Relaxed point defects in INa5O6 (C2/m)

Each is one defect in a periodic cell, named by the atoms that it adds and removes. Nearby atoms may have rearranged, and its site needn't be the most stable one. Unless it was free, the lattice is the bulk crystal's, which may come from another functional.

Na in place of one O atom (I6Na31O35, charge -1), loosely relaxed in r2SCAN:
72
Lattice="0 -9.757 0 8.5869 -4.8785 -0.0099 -4.043 0 10.5077" pbc="T T T"
Na 8.57 -11.359 -0.003
I 5.651 -9.759 0.008
Na 8.568 -8.158 0
O 1.339 -4.88 1.016
O 7.096 -4.88 1.032
O 0.822 -8.42 1.109
O 3.644 -6.229 1.085
O 3.643 -3.533 1.084
O 0.82 -1.339 1.108
O 6.481 -11.19 1.166
O 6.477 -8.329 1.166
Na 3.694 -9.758 2.322
Na 7.57 -12.922 2.563
Na 1.844 -6.575 2.594
Na 7.57 -6.597 2.563
Na 1.844 -3.185 2.594
Na 7.398 -9.758 2.709
Na 4.483 -4.881 2.748
Na 4.939 -11.805 2.814
Na 4.938 -7.711 2.812
Na 1.317 -9.759 2.945
O 2.881 -11.269 3.776
O 2.879 -8.248 3.782
O 5.412 -9.76 3.915
O 5.819 -13.313 4.108
O 0.085 -6.222 4.121
O 5.819 -6.204 4.109
O 0.084 -3.537 4.119
O -0.477 -9.76 4.17
O 2.414 -4.881 4.159
Na 3.67 -12.968 5.229
Na 6.566 -11.353 5.24
I 3.717 -9.759 5.247
Na 6.566 -8.165 5.24
Na 0.891 -8.108 5.227
Na 3.669 -6.549 5.233
I 0.855 -4.878 5.227
Na 0.892 -1.651 5.227
I -2.016 -9.759 5.255
O -1.254 -8.412 6.344
O 1.62 -6.218 6.35
O -0.697 -4.879 6.31
O 5 -4.88 6.282
O 1.621 -3.541 6.349
O -1.254 -1.349 6.344
O 4.545 -11.21 6.445
O 2.008 -9.756 6.369
O 4.542 -8.309 6.445
Na 0.053 -9.759 7.707
Na 5.564 -12.935 7.811
Na 5.565 -6.582 7.812
Na -2.915 -4.88 7.777
Na 2.82 -4.879 7.787
Na 2.722 -11.376 7.862
Na 2.721 -8.139 7.863
Na -0.104 -6.566 7.865
Na -0.104 -3.194 7.864
O 0.897 -11.175 9.299
O 0.894 -8.342 9.3
O -1.922 -6.213 9.34
O -1.922 -3.546 9.341
O 3.847 -13.294 9.358
O -2.411 -9.759 9.442
O 3.848 -6.221 9.359
O 0.407 -4.88 9.416
O 3.181 -9.758 9.507
Na -1.198 -8.045 10.357
Na -1.198 -1.715 10.361
I -3.982 -9.756 10.483
Na 1.716 -6.491 10.464
I -1.154 -4.881 10.463
Na 1.717 -3.269 10.464

Na in place of one O atom (I6Na31O35, charge -3), loosely relaxed in r2SCAN:
72
Lattice="0 -9.757 0 8.5869 -4.8785 -0.0099 -4.043 0 10.5077" pbc="T T T"
I 5.653 -9.76 0.046
Na 0.007 -6.523 0.034
Na 0.006 -3.237 0.034
O 1.365 -4.878 1.016
O 3.678 -6.227 1.069
O 3.678 -3.531 1.068
O 6.495 -11.187 1.192
O 6.49 -8.334 1.192
O 6.917 -4.881 1.176
O 0.989 -8.286 1.287
O 0.987 -1.47 1.281
Na 3.217 -9.757 2.125
Na 4.974 -4.88 2.411
Na 7.598 -12.905 2.528
Na 7.597 -6.614 2.527
Na 1.871 -6.574 2.598
Na 1.871 -3.184 2.599
Na 7.389 -9.758 2.721
Na 4.898 -11.733 2.81
Na 4.897 -7.786 2.81
Na 1.199 -9.758 2.997
O 2.862 -11.242 3.845
O 2.861 -8.275 3.85
O 5.402 -9.76 3.914
O 5.806 -13.301 4.107
O 0.047 -6.224 4.148
O 5.806 -6.217 4.107
O 0.046 -3.535 4.146
O -0.503 -9.76 4.209
O 2.364 -4.881 4.19
I 3.701 -9.759 5.238
Na 3.651 -6.531 5.231
I 0.817 -4.878 5.247
I 6.541 -4.881 5.247
Na 3.652 -3.228 5.229
Na 0.863 -11.399 5.277
Na 6.533 -11.353 5.258
Na 6.532 -8.167 5.259
Na 0.864 -8.117 5.277
O -1.287 -8.41 6.346
O -0.73 -4.879 6.338
O 4.968 -4.88 6.261
O -1.287 -1.354 6.346
O 4.548 -11.224 6.448
O 1.995 -9.756 6.389
O 4.543 -8.294 6.448
O 1.58 -6.216 6.368
O 1.58 -3.542 6.367
Na 5.525 -12.971 7.832
Na 5.526 -6.547 7.832
Na -2.999 -4.88 7.831
Na 2.746 -11.395 7.913
Na -0.161 -9.76 7.876
Na 2.743 -8.122 7.914
Na -0.116 -6.582 7.889
Na 2.74 -4.879 7.871
Na -0.114 -3.175 7.89
O 3.763 -13.153 9.237
O 3.767 -6.361 9.239
O 0.898 -11.171 9.334
O -2.222 -9.761 9.312
O 0.895 -8.347 9.337
O -1.903 -6.198 9.333
O -1.904 -3.559 9.332
O 0.42 -4.88 9.397
O 3.187 -9.759 9.545
Na 1.78 -13.021 10.437
Na -1.237 -8.031 10.354
Na 1.778 -6.497 10.437
Na -1.236 -1.727 10.355
I -3.972 -9.759 10.478
I -1.132 -4.879 10.467

Na in place of one O atom (I6Na31O35, charge +2, atomic moments summing to 0.8 μB), loosely relaxed in r2SCAN:
72
Lattice="0 -9.757 0 8.5869 -4.8785 -0.0099 -4.043 0 10.5077" pbc="T T T"
I 0.164 -9.76 0.052
O 1.356 -4.88 1.018
O 6.472 -11.127 1.125
O 6.47 -8.392 1.125
O 3.658 -6.242 1.092
O 7.208 -4.88 1.109
O 3.658 -3.519 1.093
O 0.97 -8.438 1.205
O 0.969 -1.324 1.206
Na 3.059 -9.754 1.913
Na -1.011 -8.057 2.644
Na 1.839 -6.552 2.589
Na 1.84 -3.209 2.589
Na -1.012 -1.703 2.645
Na 7.501 -9.757 2.678
Na 4.49 -4.881 2.748
Na 4.902 -11.766 2.758
Na 4.901 -7.749 2.757
Na 1.184 -9.762 3.126
O 2.959 -11.085 3.898
O 2.957 -8.431 3.898
O 5.263 -9.758 3.977
O 5.766 -13.303 4.14
O 0.092 -6.231 4.116
O 5.766 -6.213 4.141
O 0.091 -3.526 4.114
O -0.543 -9.759 4.249
O 2.408 -4.88 4.152
I 3.713 -9.759 5.079
Na -1.998 -6.501 5.237
Na 3.657 -6.503 5.232
I 0.858 -4.878 5.229
Na -1.998 -3.259 5.237
Na 3.658 -3.256 5.231
Na 0.763 -8.093 5.325
I 6.499 -4.88 5.288
Na 0.762 -1.667 5.326
O 2.145 -9.758 6.116
O 4.46 -11.089 6.199
O 4.459 -8.427 6.198
O -0.711 -4.879 6.286
O 4.94 -4.879 6.342
O -1.32 -8.409 6.395
O 1.62 -6.222 6.356
O 1.621 -3.536 6.356
O -1.32 -1.352 6.394
Na 2.706 -11.387 7.738
Na 2.705 -8.129 7.738
Na -2.905 -4.879 7.714
Na 2.863 -4.879 7.821
Na -0.304 -9.76 7.935
Na -3.006 -8.076 7.888
Na -0.115 -6.489 7.852
Na -0.113 -3.27 7.853
Na -3.005 -1.684 7.888
O 0.947 -11.128 9.33
O 0.945 -8.391 9.331
O -1.906 -6.195 9.317
O -1.906 -3.563 9.316
O 3.952 -13.298 9.444
O 3.298 -9.758 9.399
O 3.951 -6.22 9.443
O 0.436 -4.881 9.436
O -2.29 -9.759 9.515
Na -1.154 -7.963 10.319
Na -1.154 -1.796 10.322
I 1.774 -9.76 10.42
Na -3.957 -6.497 10.506
Na 1.773 -6.441 10.483
I -1.134 -4.879 10.466
Na -3.955 -3.264 10.505
Na 1.774 -3.32 10.484

Na in place of one O atom (I6Na31O35, charge -2, atomic moments summing to 0.8 μB), loosely relaxed in r2SCAN:
72
Lattice="0 -9.757 0 8.5869 -4.8785 -0.0099 -4.043 0 10.5077" pbc="T T T"
I 0.081 -9.758 0
I 5.659 -9.76 0.047
Na 0.007 -6.498 0.029
Na 0.006 -3.263 0.029
O 1.367 -4.879 1.018
O 3.678 -6.229 1.069
O 7.014 -4.88 1.144
O 3.678 -3.532 1.069
O 6.504 -11.19 1.187
O 0.945 -8.356 1.225
O 6.5 -8.331 1.188
O 0.942 -1.402 1.222
Na 3.233 -9.757 2.113
Na 4.965 -4.88 2.424
Na -0.985 -7.999 2.585
Na 1.877 -6.556 2.603
Na 1.878 -3.204 2.603
Na -0.986 -1.761 2.585
Na 7.383 -9.759 2.731
Na 4.897 -11.725 2.817
Na 4.897 -7.792 2.817
Na 1.214 -9.76 3.033
O 2.851 -11.246 3.806
O 2.849 -8.271 3.812
O 5.395 -9.759 3.931
O 5.802 -13.303 4.108
O 0.048 -6.226 4.145
O 5.802 -6.214 4.109
O 0.046 -3.532 4.143
O -0.511 -9.759 4.213
O 2.361 -4.881 4.187
I 3.694 -9.759 5.228
Na 3.645 -6.532 5.215
I 0.818 -4.878 5.247
Na 3.646 -3.227 5.213
Na 6.53 -11.355 5.261
Na 6.529 -8.163 5.261
Na 0.857 -8.112 5.278
I 6.532 -4.88 5.254
Na 0.856 -1.647 5.278
O -0.733 -4.879 6.334
O 4.958 -4.879 6.273
O 4.529 -11.221 6.444
O 1.98 -9.757 6.378
O -1.296 -8.411 6.359
O 4.524 -8.297 6.445
O 1.584 -6.217 6.371
O 1.584 -3.541 6.37
O -1.297 -1.35 6.36
Na 5.524 -12.956 7.825
Na -0.113 -9.758 7.836
Na 5.524 -6.559 7.826
Na -2.954 -4.879 7.788
Na 2.762 -4.88 7.846
Na 2.717 -11.372 7.884
Na 2.715 -8.146 7.885
Na -0.118 -6.571 7.879
Na -0.117 -3.189 7.879
O 3.815 -13.226 9.325
O 0.897 -11.171 9.331
O 0.894 -8.347 9.334
O 3.816 -6.289 9.327
O -1.907 -6.202 9.334
O -1.908 -3.556 9.333
O -2.304 -9.759 9.386
O 0.427 -4.881 9.405
O 3.186 -9.759 9.536
Na -1.208 -8.023 10.344
Na -1.207 -1.737 10.346
Na 1.764 -13.011 10.445
Na 1.762 -6.507 10.446
I -1.133 -4.879 10.463

Na in place of one I atom (I5Na31O36, charge -6), loosely relaxed in r2SCAN:
72
Lattice="0 -9.757 0 8.5869 -4.8785 -0.0099 -4.043 0 10.5077" pbc="T T T"
Na 8.586 -11.581 -0.011
I 5.722 -9.758 0.006
Na 2.681 -8.197 0.083
Na 2.678 -1.563 0.083
O 1.299 -4.881 1.021
O 6.476 -11.09 1.139
O 4.188 -9.759 1.097
O 6.476 -8.425 1.138
O 3.618 -6.221 1.094
O 3.616 -3.542 1.094
O 6.589 -4.875 1.278
O 0.945 -8.024 1.544
O 0.949 -1.74 1.55
Na 7.586 -13.113 2.458
Na 4.698 -11.501 2.528
Na 1.812 -9.759 2.492
Na 4.701 -8.015 2.528
Na 7.587 -6.394 2.453
Na -0.791 -4.878 2.451
Na 4.853 -4.88 2.497
Na 1.875 -6.476 2.634
Na 1.874 -3.29 2.635
O 3.008 -11.12 4.108
O 5.316 -9.76 4.117
O 3.008 -8.397 4.106
O 5.773 -13.274 4.163
O -0.484 -9.758 4.2
O 0.047 -6.198 4.171
O 5.774 -6.242 4.163
O 0.048 -3.563 4.172
O 2.386 -4.881 4.277
Na 0.85 -8.145 5.121
Na 0.849 -1.614 5.119
I 3.757 -9.759 5.19
I 6.565 -4.88 5.243
Na -2.022 -6.504 5.254
I 0.787 -4.881 5.305
Na -2.021 -3.257 5.251
Na 3.695 -13.024 5.377
Na 3.695 -6.493 5.377
O 2.159 -9.758 6.22
O 4.497 -11.076 6.326
O -1.229 -8.398 6.334
O 4.496 -8.442 6.326
O 5.028 -4.88 6.298
O -1.229 -1.364 6.333
O 1.535 -6.242 6.391
O -0.772 -4.88 6.38
O 1.536 -3.52 6.39
Na 2.67 -11.352 7.862
Na 2.671 -8.166 7.862
Na -0.308 -9.761 7.999
Na 5.338 -9.758 8.044
Na -3.042 -8.24 8.04
Na -0.154 -6.624 7.969
Na 2.733 -4.881 8.002
Na -0.155 -3.137 7.968
Na -3.041 -1.525 8.04
O 3.597 -12.901 8.95
O 3.599 -6.616 8.948
O -2.044 -9.76 9.217
O 0.929 -11.097 9.402
O 0.928 -8.419 9.4
O -1.931 -6.212 9.357
O 0.356 -4.88 9.399
O -1.931 -3.549 9.358
O 3.244 -9.759 9.474
Na 1.862 -13.074 10.414
Na 1.866 -6.439 10.413
Na 4.542 -14.622 10.493
I -1.178 -4.881 10.494
Na -4.041 -3.051 10.507

Na in place of one I atom (I5Na31O36, charge -5, atomic moments summing to 0.8 μB), loosely relaxed in r2SCAN:
72
Lattice="0 -9.757 0 8.5869 -4.8785 -0.0099 -4.043 0 10.5077" pbc="T T T"
Na -0.002 -9.75 0.003
Na 0.004 -6.678 0.005
Na 2.688 -8.185 0.087
Na 2.687 -1.573 0.083
O 1.304 -4.876 1.035
O 6.47 -11.094 1.125
O 4.176 -9.761 1.078
O 6.47 -8.427 1.126
O 3.626 -6.218 1.107
O 3.626 -3.539 1.11
O 6.628 -4.881 1.272
O 0.923 -8.058 1.513
O 0.923 -1.707 1.513
Na 7.587 -13.085 2.489
Na 4.699 -11.482 2.542
Na 1.811 -9.757 2.521
Na 4.698 -8.036 2.541
Na 7.582 -6.432 2.49
Na -0.807 -4.88 2.457
Na 4.861 -4.881 2.505
Na 1.862 -6.506 2.631
Na 1.864 -3.257 2.636
O 2.998 -11.116 4.112
O 5.303 -9.76 4.129
O 2.998 -8.401 4.111
O 5.781 -13.276 4.153
O -0.48 -9.76 4.198
O 0.05 -6.2 4.163
O 5.782 -6.242 4.155
O 0.049 -3.559 4.164
O 2.386 -4.881 4.251
Na 0.848 -8.145 5.145
Na 0.846 -1.615 5.148
I 3.744 -9.759 5.206
Na 3.698 -13.023 5.347
Na -2.021 -6.501 5.252
I 0.801 -4.88 5.293
Na -2.021 -3.26 5.252
I -2.022 -0.002 5.254
Na 3.697 -6.494 5.35
O 2.158 -9.758 6.247
O 4.497 -11.081 6.333
O -1.237 -8.396 6.342
O 4.496 -8.438 6.333
O 5.023 -4.878 6.299
O -1.237 -1.365 6.344
O 1.548 -6.238 6.385
O -0.76 -4.879 6.367
O 1.548 -3.523 6.386
Na 2.681 -11.383 7.861
Na 2.682 -8.134 7.865
Na -0.316 -9.758 7.99
Na 5.355 -9.757 8.037
Na -3.037 -8.201 8.003
Na -0.152 -6.603 7.956
Na 2.733 -4.881 7.974
Na -0.156 -3.158 7.953
Na -3.041 -1.554 8.006
O 3.624 -12.933 8.987
O 3.622 -6.579 8.983
O -2.086 -9.756 9.224
O 0.918 -11.101 9.386
O 0.917 -8.42 9.387
O -1.926 -6.212 9.369
O 0.369 -4.877 9.417
O -1.927 -3.543 9.37
O 3.241 -9.762 9.461
Na 1.854 -13.066 10.416
Na 1.856 -6.452 10.412
I 1.675 -9.76 10.499
Na 4.542 -7.957 10.494
I -1.174 -4.878 10.501

I in place of one O atom (I7Na30O35, charge +1), loosely relaxed in r2SCAN:
72
Lattice="0 -9.757 0 8.5869 -4.8785 -0.0099 -4.043 0 10.5077" pbc="T T T"
Na 5.698 -6.502 0.001
Na 5.696 -3.254 0.003
O 6.589 -11.085 1.041
O 6.585 -8.43 1.037
O 3.606 -6.229 1.037
O 1.31 -4.879 1.007
O 3.606 -3.532 1.038
O 0.694 -8.413 1.118
O 6.977 -4.878 1.064
O 0.699 -1.347 1.121
I 3.707 -9.761 1.519
Na -0.808 -4.878 2.516
Na -1.008 -8.077 2.624
Na 1.898 -6.582 2.587
Na 7.576 -6.566 2.612
Na 4.707 -4.882 2.584
Na 1.899 -3.181 2.59
Na 4.927 -11.677 3.012
Na 1.363 -9.759 2.964
Na 4.923 -7.846 3.013
O 5.843 -13.302 4.134
O 0.116 -6.233 4.098
O 5.841 -6.217 4.134
O 0.116 -3.523 4.097
O 2.925 -11.106 4.207
O -0.45 -9.761 4.223
O 2.925 -8.411 4.208
O 2.431 -4.881 4.163
O 5.271 -9.759 4.292
I 0.867 -4.878 5.22
I -2.007 -9.761 5.283
I 3.686 -9.76 5.317
Na 0.837 -8.106 5.302
Na -1.99 -6.481 5.326
Na 3.678 -6.472 5.302
Na -1.988 -3.279 5.325
Na 3.679 -3.287 5.304
Na 0.838 -1.654 5.304
O -0.691 -4.88 6.266
O 5.013 -4.879 6.291
O 4.452 -11.124 6.411
O 2.121 -9.758 6.377
O -1.258 -8.413 6.399
O 4.451 -8.393 6.409
O 1.608 -6.221 6.362
O 1.609 -3.539 6.363
O -1.258 -1.35 6.401
Na 5.488 -12.989 7.829
Na 2.711 -11.524 7.828
Na -0.038 -9.76 7.794
Na 2.707 -7.99 7.825
Na -0.207 -6.503 7.804
Na 5.485 -6.527 7.826
Na -0.205 -3.255 7.805
Na 5.419 -9.757 7.929
Na 2.502 -4.878 7.987
O 1.02 -11.087 9.347
O 3.408 -9.753 9.314
O -1.952 -6.196 9.293
O -1.951 -3.563 9.293
O 3.736 -13.288 9.373
O -2.551 -9.757 9.42
O 1.018 -8.43 9.352
O 3.736 -6.228 9.372
O 0.388 -4.88 9.38
Na -1.339 -8.003 10.271
Na -1.356 -1.756 10.281
I 1.908 -9.763 10.355
I -1.178 -4.88 10.437
Na -3.981 -6.535 10.465
I 4.493 -4.881 10.494
Na -3.981 -3.222 10.466

I in place of one O atom (I7Na30O35, charge -1), loosely relaxed in r2SCAN:
72
Lattice="0 -9.757 0 8.5869 -4.8785 -0.0099 -4.043 0 10.5077" pbc="T T T"
I 5.686 -9.804 -0.004
O 3.697 -6.192 1.016
O 6.808 -5.03 1.034
O 1.355 -4.82 1.016
O 6.441 -11.154 1.105
O 4.131 -9.805 1.071
O 6.445 -8.475 1.12
O 3.66 -3.533 1.099
O 0.797 -1.588 1.162
I 0.981 -7.892 1.955
Na 4.969 -4.934 2.41
Na 7.039 -13.106 2.531
Na 2.313 -10.133 2.457
Na -0.8 -4.941 2.502
Na 1.809 -3.141 2.629
Na -0.982 -1.662 2.619
Na 4.759 -11.458 2.706
Na 4.731 -8.138 2.651
Na 2.382 -5.864 2.766
O 5.707 -6.229 4.134
O 5.657 -13.292 4.187
O 3.008 -11.151 4.235
O 5.304 -9.797 4.246
O -0.601 -9.739 4.19
O 3.044 -8.452 4.194
O 0.087 -6.064 4.246
O 0.049 -3.436 4.184
O 2.394 -4.656 4.415
Na 0.842 -8.117 5.101
Na 6.543 -8.112 5.208
Na 0.814 -11.278 5.264
I 3.748 -9.764 5.324
Na -1.985 -6.5 5.268
Na 3.642 -6.49 5.334
I 6.481 -4.891 5.27
Na 3.707 -12.972 5.398
I 0.782 -4.753 5.363
O 2.161 -9.742 6.337
O -1.322 -8.412 6.377
O 4.495 -8.403 6.442
O 1.541 -6.155 6.43
O 4.952 -4.913 6.35
O -0.794 -4.785 6.408
O -1.311 -1.358 6.366
O 4.502 -11.088 6.464
O 1.498 -3.414 6.501
Na -2.785 -4.859 7.732
Na -0.191 -6.568 7.843
Na 5.524 -6.623 7.821
Na 5.511 -13.015 7.876
Na 2.662 -11.457 7.876
Na 2.671 -8.124 7.896
Na 2.576 -4.863 7.911
Na -0.206 -3.078 7.912
Na -0.377 -9.781 7.97
O 3.689 -13.245 9.198
O -2.384 -9.865 9.276
O 3.728 -6.355 9.258
O -1.92 -6.214 9.346
O -1.928 -3.522 9.338
O 0.88 -11.127 9.377
O 3.182 -9.773 9.438
O 0.888 -8.457 9.378
O 0.381 -4.852 9.353
Na 4.513 -11.323 10.264
Na -1.112 -8.153 10.375
Na 1.648 -6.572 10.428
I 4.485 -5.027 10.38
I -1.147 -4.852 10.445
Na 1.714 -3.293 10.4
Na 4.535 -8.194 10.458
Na -1.222 -1.66 10.467

I in place of one Na atom (I7Na29O36, charge +4), loosely relaxed in r2SCAN:
72
Lattice="0 -9.757 0 8.5869 -4.8785 -0.0099 -4.043 0 10.5077" pbc="T T T"
Na 5.653 -6.429 0.013
Na 0.039 -3.257 0
Na 5.645 -3.24 -0.005
O 4.201 -9.752 1.014
O 6.442 -8.448 1.093
O 3.62 -6.219 1.084
O 1.287 -4.87 1.069
O 6.987 -4.885 1.063
O 3.61 -3.516 1.103
O 0.722 -1.303 1.124
O 0.676 -8.362 1.19
O 6.709 -11.678 1.625
Na 4.63 -11.399 2.627
Na 1.91 -9.769 2.626
Na 1.926 -6.519 2.603
Na -0.998 -4.875 2.607
Na 4.669 -4.89 2.598
Na 1.87 -3.212 2.593
Na -1.001 -1.718 2.615
I -0.997 -8.055 2.656
Na 4.689 -8.092 2.656
O -0.148 -6.761 3.678
O 5.971 -13.229 3.95
O 2.942 -8.408 4.143
O 5.853 -6.197 4.102
O 2.941 -11.108 4.155
O -0.405 -9.834 4.22
O 5.265 -9.764 4.171
O 2.359 -4.895 4.223
O 0.113 -3.593 4.153
Na 0.925 -11.348 5.244
Na 6.526 -8.167 5.231
Na 3.748 -12.961 5.259
Na 6.529 -11.354 5.274
I 3.72 -9.749 5.258
Na 0.92 -8.139 5.267
Na 3.727 -6.516 5.252
I -1.965 -0.084 5.303
I 0.94 -4.717 5.394
O -0.686 -4.912 6.245
O 5.03 -4.829 6.215
O -1.237 -8.439 6.317
O 4.482 -11.095 6.38
O 2.165 -9.743 6.359
O 4.483 -8.397 6.368
O 1.573 -6.186 6.352
O -1.236 -1.406 6.396
O 1.639 -3.432 6.486
Na 0.057 -9.758 7.664
Na 2.777 -8.027 7.835
Na 5.543 -12.95 7.853
Na 2.759 -11.43 7.888
Na -0.223 -6.554 7.887
Na 5.542 -6.544 7.879
Na -3.018 -4.856 7.867
Na -0.262 -3.159 7.905
Na 2.437 -4.868 8.107
O 0.876 -8.279 9.252
O 3.751 -13.29 9.416
O 0.951 -11.041 9.408
O -1.959 -6.199 9.363
O 3.734 -6.244 9.388
O 0.354 -4.846 9.401
O -1.966 -3.507 9.379
O 3.203 -9.771 9.519
O -2.512 -9.718 9.475
I 1.571 -9.556 10.347
Na -1.255 -8.073 10.484
Na -4.008 -6.469 10.473
I -1.207 -4.859 10.495
I 4.51 -4.911 10.452
Na -1.214 -1.622 10.488
